Relaxed crystal structures

Cs2Cu5Se4 (Cmcm), relaxed in r2SCAN+rVV10:
{"group": "Cmcm", "cell": {"a": 3.96, "b": 19.317, "c": 13.059}, "sites": [["Cs", "4a", 0, 0, 0], ["Cs", "4c", 0, 0.1384, 0.25], ["Cu", "4c", 0, 0.913, 0.25], ["Cu", "8f", 0, 0.2151, 0.5449], ["Cu", "8f", 0, 0.3499, 0.1578], ["Se", "4c", 0, 0.4785, 0.25], ["Se", "4c", 0, 0.7898, 0.25], ["Se", "8f", 0, 0.3423, 0.5216]]}

TlCu2Se2 (I4/mmm), relaxed in r2SCAN+rVV10:
{"group": "I4/mmm", "cell": {"a": 3.821, "c": 14.154}, "sites": [["Tl", "2a", 0, 0, 0], ["Cu", "4d", 0, 0.5, 0.25], ["Se", "4e", 0, 0, 0.3576]]}

CuSe (P63/mmc), relaxed in r2SCAN+rVV10:
{"group": "P6_3/mmc", "cell": {"a": 3.969, "c": 17.228}, "sites": [["Cu", "2d", "1/3", "2/3", 0.75], ["Cu", "4f", "1/3", "2/3", 0.1081], ["Se", "2c", "1/3", "2/3", 0.25], ["Se", "4e", 0, 0, 0.0696]]}

CuSe (Pmmn), relaxed in r2SCAN+rVV10:
{"group": "Pmmn", "origin": 2, "cell": {"a": 2.886, "b": 3.909, "c": 6.452}, "sites": [["Cu", "2b", 0.25, 0.75, 0.4386], ["Se", "2a", 0.25, 0.25, 0.2236]]}

Cu3Te2Se (Pmmn), relaxed in r2SCAN+rVV10:
{"group": "Pmmn", "origin": 2, "cell": {"a": 9.71, "b": 3.915, "c": 6.714}, "sites": [["Cu", "2b", 0.25, 0.75, 0.4376], ["Cu", "4f", 0.5855, 0.75, 0.4758], ["Se", "2a", 0.25, 0.25, 0.2369], ["Te", "4f", 0.598, 0.25, 0.2211]]}

Cu3Te2Se (Pmm2), relaxed in r2SCAN+rVV10:
{"group": "Pmm2", "cell": {"a": 9.545, "b": 3.926, "c": 6.832}, "sites": [["Te", "1a", 0, 0, 0.22], ["Se", "2e", 0.3153, 0, 0.2198], ["Te", "1d", 0.5, 0.5, 0.7536], ["Te", "2f", 0.1759, 0.5, 0.7666], ["Cu", "1b", 0, 0.5, 0.4643], ["Cu", "2f", 0.3469, 0.5, 0.4158], ["Cu", "1c", 0.5, 0, 0.5014], ["Cu", "2e", 0.1802, 0, 0.5249]]}

Cu3Te2Se (Pmmn), relaxed in r2SCAN+rVV10:
{"group": "Pmmn", "origin": 2, "cell": {"a": 3.76, "b": 11.312, "c": 5.995}, "sites": [["Se", "2a", 0.25, 0.25, 0.243], ["Te", "4e", 0.25, 0.5886, 0.2071], ["Cu", "2b", 0.25, 0.75, 0.5125], ["Cu", "4e", 0.25, 0.4178, 0.4933]]}

CuTe (P4/nmm), relaxed in r2SCAN+rVV10:
{"group": "P4/nmm", "origin": 2, "cell": {"a": 3.811, "c": 6.241}, "sites": [["Cu", "2a", 0.75, 0.25, 0], ["Te", "2c", 0.25, 0.25, 0.2793]]}

CuSe (P4/nmm), relaxed in r2SCAN:
{"group": "P4/nmm", "origin": 2, "cell": {"a": 3.768, "c": 5.523}, "sites": [["Cu", "2a", 0.75, 0.25, 0], ["Se", "2c", 0.25, 0.25, 0.2731]]}

Cu5Te3Se2 (Pmmn), relaxed in r2SCAN+rVV10:
{"group": "Pmmn", "origin": 2, "cell": {"a": 15.388, "b": 3.943, "c": 6.98}, "sites": [["Te", "2a", 0.25, 0.25, 0.2431], ["Se", "4f", 0.4422, 0.25, 0.2463], ["Te", "4f", 0.6542, 0.25, 0.2095], ["Cu", "2b", 0.25, 0.75, 0.4756], ["Cu", "4f", 0.4591, 0.75, 0.439], ["Cu", "4f", 0.6378, 0.75, 0.4461]]}

KCu6Se6 (Fmmm), relaxed in r2SCAN:
{"group": "Fmmm", "cell": {"a": 5.297, "b": 15.855, "c": 15}, "sites": [["K", "4a", 0, 0, 0], ["Cu", "8f", 0.25, 0.25, 0.25], ["Cu", "16k", 0.25, 0.0843, 0.25], ["Se", "8i", 0, 0, 0.3526], ["Se", "16m", 0, 0.3327, 0.3529]]}

Cu3Se2 (P-421m), relaxed in r2SCAN+rVV10:
{"group": "P-42_1m", "cell": {"a": 6.288, "c": 4.314}, "sites": [["Cu", "2a", 0, 0, 0], ["Cu", "4e", 0.1451, 0.6451, 0.763], ["Se", "4e", 0.2685, 0.7685, 0.2673]]}

CsCu12Se12 (Fmmm), relaxed in r2SCAN+rVV10:
{"group": "Fmmm", "cell": {"a": 5.261, "b": 15.755, "c": 27.174}, "sites": [["Cs", "4a", 0, 0, 0], ["Cu", "16j", 0.25, 0.25, 0.1497], ["Cu", "32p", 0.2484, 0.0839, 0.1488], ["Se", "8i", 0, 0, 0.4077], ["Se", "16m", 0, 0.3311, 0.4078], ["Se", "8i", 0, 0, 0.2055], ["Se", "16m", 0, 0.3342, 0.2059]]}

KCu8Se8 (Cmmm), relaxed in r2SCAN+rVV10:
{"group": "Cmmm", "cell": {"a": 5.271, "b": 25.634, "c": 5.27}, "sites": [["K", "2a", 0, 0, 0], ["Cu", "16r", 0.2499, 0.1431, 0.2499], ["Se", "4i", 0, 0.4174, 0], ["Se", "4j", 0, 0.0827, 0.5], ["Se", "4i", 0, 0.2029, 0], ["Se", "4j", 0, 0.2972, 0.5]]}

KCu2Se2 (I4/mmm), relaxed in r2SCAN+rVV10:
{"group": "I4/mmm", "cell": {"a": 3.887, "c": 13.829}, "sites": [["K", "2a", 0, 0, 0], ["Cu", "4d", 0, 0.5, 0.25], ["Se", "4e", 0, 0, 0.3571]]}

KCu8Se8 (Cmmm), relaxed in r2SCAN:
{"group": "Cmmm", "cell": {"a": 5.309, "b": 26.265, "c": 5.304}, "sites": [["K", "2a", 0, 0, 0], ["Cu", "16r", 0.2499, 0.143, 0.2499], ["Se", "4i", 0, 0.4158, 0], ["Se", "4j", 0, 0.0842, 0.5], ["Se", "4i", 0, 0.201, 0], ["Se", "4j", 0, 0.2991, 0.5]]}

KCu8Se8 (P-3m1), relaxed in r2SCAN+rVV10:
{"group": "P-3m1", "cell": {"a": 3.887, "c": 26.057}, "sites": [["K", "1b", 0, 0, 0.5], ["Se", "2c", 0, 0, 0.0462], ["Cu", "2d", "1/3", "2/3", 0.0749], ["Se", "2d", "1/3", "2/3", 0.1647], ["Cu", "2d", "1/3", "2/3", 0.807], ["Se", "2d", "1/3", "2/3", 0.7152], ["Cu", "2d", "1/3", "2/3", 0.3186], ["Cu", "2d", "1/3", "2/3", 0.6204], ["Se", "2d", "1/3", "2/3", 0.4121]]}

KCu8Se8 (I4/mmm), relaxed in r2SCAN+rVV10:
{"group": "I4/mmm", "cell": {"a": 3.78, "c": 46.455}, "sites": [["K", "2a", 0, 0, 0], ["Cu", "8g", 0, 0.5, 0.0766], ["Cu", "8g", 0, 0.5, 0.1925], ["Se", "4e", 0, 0, 0.4568], ["Se", "4e", 0, 0, 0.1087], ["Se", "4e", 0, 0, 0.3396], ["Se", "4e", 0, 0, 0.2247]]}
